Relaxed structures: Cmcm NaAlF4(010) on P2/c ScNbO4(110)

2 cells of NaAlF4(010) on 1 of ScNbO4(110), with [001] along [001]; the film is strained by +3.3% and −2.5% in the plane and −0.2% along its normal. The learned potential PET-MAD placed the film on the substrate, for up to three pairs of terminations. DFT then relaxed up to 6 Å on each side of the interface, with the rest of the substrate held and the rest of the film rigid, and the same atoms of each slab alone.

The interface (12 Al, 48 F, 12 Na, 10 Nb, 40 O and 10 Sc atoms), relaxed in r2SCAN+rVV10:
132
Lattice="5.0889 0 0 -0.0962 7.4417 0 0 0 53.76" pbc="T T F"
O 3.832 0.839 7.158
O 4.315 4.289 7.214
Sc 4.082 6.288 7.794
Nb 3.822 2.581 7.889
O 2.097 2.981 8.282
O 0.758 6.882 8.391
O 4.709 2.303 9.53
O 3.103 5.982 9.524
Nb 1.427 6.907 10.106
Sc 1.402 3.164 10.157
O 2.261 1.176 10.356
O 0.499 4.988 10.392
O 3.152 3.673 11.23
O 4.894 7.287 11.181
Sc 3.98 1.618 11.45
Nb 3.972 5.343 11.458
O 2.365 6.351 11.965
O 0.609 2.643 12.085
O 4.734 5.283 13.171
O 3.023 1.581 13.265
Nb 1.417 2.604 13.78
Sc 1.369 6.321 13.783
O 0.478 0.673 14.036
O 2.19 4.303 14.002
O 4.899 2.946 14.873
O 3.091 6.758 14.907
Nb 3.961 1.015 15.13
Sc 3.913 4.74 15.126
O 2.355 2.038 15.644
O 0.547 5.778 15.739
O 4.734 0.959 16.842
O 2.926 4.699 16.937
Sc 1.369 1.997 17.455
Nb 1.32 5.722 17.451
O 0.382 3.791 17.708
O 2.094 7.421 17.674
O 4.803 6.064 18.544
O 3.091 2.433 18.578
Sc 3.913 0.416 18.798
Nb 3.865 4.132 18.801
O 2.259 5.156 19.316
O 0.547 1.454 19.41
O 4.676 4.094 20.498
O 2.911 0.376 20.608
Nb 1.312 1.397 21.13
Sc 1.298 5.139 21.128
O 2.125 3.075 21.341
O 0.283 6.896 21.403
O 4.775 1.744 22.193
O 3.013 5.556 22.233
Sc 3.877 3.567 22.405
Nb 3.747 7.275 22.48
O 2.19 0.792 23.029
O 0.548 4.472 23.054
O 4.397 7.268 24.213
O 3.143 3.672 24.294
Nb 1.44 4.212 24.685
Sc 1.192 0.526 24.813
O 0.775 2.506 25.158
O 1.611 6.035 25.187
Na 3.666 6.163 26.224
Na 3.951 2.501 26.337
F 2.449 0.792 26.7
F 0.041 0.427 26.844
F 0.047 4.493 26.766
F 2.488 4.139 26.868
Al 1.296 0.618 28.074
F 1.034 2.47 28.143
Al 1.228 4.346 28.084
F 1.448 6.206 28.143
F 2.624 0.751 29.28
F 5.014 4.465 29.315
F 0.066 0.502 29.381
F 2.472 4.227 29.379
Al 3.839 0.63 30.621
F 3.896 2.491 30.58
Al 3.775 4.351 30.624
F 3.667 6.213 30.579
F 2.594 0.628 31.876
F 5.065 0.638 31.878
F 2.546 4.349 31.876
F 5.016 4.359 31.878
Na 1.262 2.493 32.205
Na 1.213 6.214 32.205
Na 3.829 0.632 33.845
Na 3.781 4.353 33.845
F 0.024 2.489 34.176
F 2.496 2.495 34.173
F -0.024 6.21 34.176
F 2.448 6.216 34.173
Al 1.262 2.492 35.431
Al 1.214 6.213 35.431
F 1.284 0.632 35.482
F 1.236 4.353 35.482
F -0.007 2.491 36.713
F 2.536 2.495 36.707
F -0.055 6.212 36.713
F 2.488 6.215 36.707
F 3.829 0.633 37.938
F 3.781 4.354 37.938
Al 3.806 2.493 37.988
Al 3.758 6.213 37.988
F 2.57 2.488 39.243
F 5.041 2.498 39.246
F 2.522 6.209 39.243
F 4.992 6.219 39.246
Na 1.286 0.633 39.573
Na 1.238 4.354 39.573
Na 3.805 2.493 41.212
Na 3.757 6.213 41.212
F 0.048 0.628 41.544
F 2.52 0.635 41.541
F 0 4.349 41.544
F 2.472 4.356 41.541
Al 1.287 0.632 42.797
Al 1.238 4.353 42.797
F 1.261 2.493 42.85
F 1.213 6.213 42.85
F 0.014 0.631 44.084
F 2.565 0.631 44.076
F -0.034 4.352 44.084
F 2.517 4.352 44.076
F 3.803 2.491 45.318
F 3.755 6.212 45.318
Al 3.83 0.63 45.393
Al 3.781 4.351 45.393
F -0.002 0.637 46.6
F 2.564 0.626 46.593
Na 1.258 2.493 46.588
F 2.515 4.347 46.593
F -0.05 4.358 46.6
Na 1.21 6.213 46.588

The strained slab of Cmcm NaAlF4(010) alone (12 Al, 48 F and 12 Na atoms), relaxed in r2SCAN+rVV10:
72
Lattice="5.0889 0 0 -0.0962 7.4417 0 0 0 33.6" pbc="T T F"
F 0.028 0.504 6.922
F 2.538 0.765 6.912
Na 3.935 2.498 6.923
F 2.493 4.236 6.913
F -0.024 4.475 6.925
Na 3.625 6.215 6.921
Al 1.288 0.634 8.12
Al 1.24 4.355 8.12
F 1.057 2.494 8.194
F 1.422 6.217 8.192
F 0.027 0.53 9.435
F 2.561 0.74 9.424
F 2.513 4.25 9.425
F -0.021 4.463 9.437
Al 3.833 0.635 10.71
F 3.887 2.497 10.656
Al 3.785 4.356 10.71
F 3.678 6.216 10.654
F 2.596 0.63 11.964
F 5.067 0.64 11.966
F 2.548 4.351 11.964
F 5.019 4.361 11.966
Na 1.264 2.496 12.293
Na 1.216 6.217 12.293
Na 3.831 0.635 13.933
Na 3.783 4.356 13.933
F 0.026 2.491 14.264
F 2.498 2.498 14.261
F -0.022 6.212 14.264
F 2.45 6.219 14.261
Al 1.264 2.494 15.519
Al 1.216 6.215 15.519
F 1.286 0.635 15.57
F 1.238 4.356 15.57
F -0.005 2.494 16.801
F 2.538 2.497 16.795
F -0.053 6.215 16.801
F 2.49 6.218 16.795
F 3.831 0.635 18.026
F 3.783 4.356 18.026
Al 3.809 2.495 18.076
Al 3.76 6.216 18.076
F 2.572 2.491 19.331
F 5.043 2.501 19.334
F 2.524 6.212 19.331
F 4.995 6.221 19.334
Na 1.288 0.635 19.661
Na 1.24 4.356 19.661
Na 3.807 2.495 21.3
Na 3.759 6.216 21.3
F 0.05 0.631 21.632
F 2.522 0.637 21.629
F 0.002 4.352 21.632
F 2.474 4.358 21.629
Al 1.289 0.634 22.885
F 1.263 2.495 22.939
Al 1.241 4.355 22.885
F 1.215 6.216 22.939
F 0.017 0.634 24.172
F 2.567 0.634 24.164
F -0.031 4.354 24.172
F 2.519 4.355 24.164
F 3.806 2.493 25.406
F 3.758 6.214 25.406
Al 3.832 0.632 25.481
Al 3.784 4.353 25.481
F 0.001 0.639 26.688
F 2.566 0.629 26.681
Na 1.261 2.495 26.676
F 2.518 4.35 26.681
F -0.047 4.36 26.688
Na 1.212 6.216 26.676
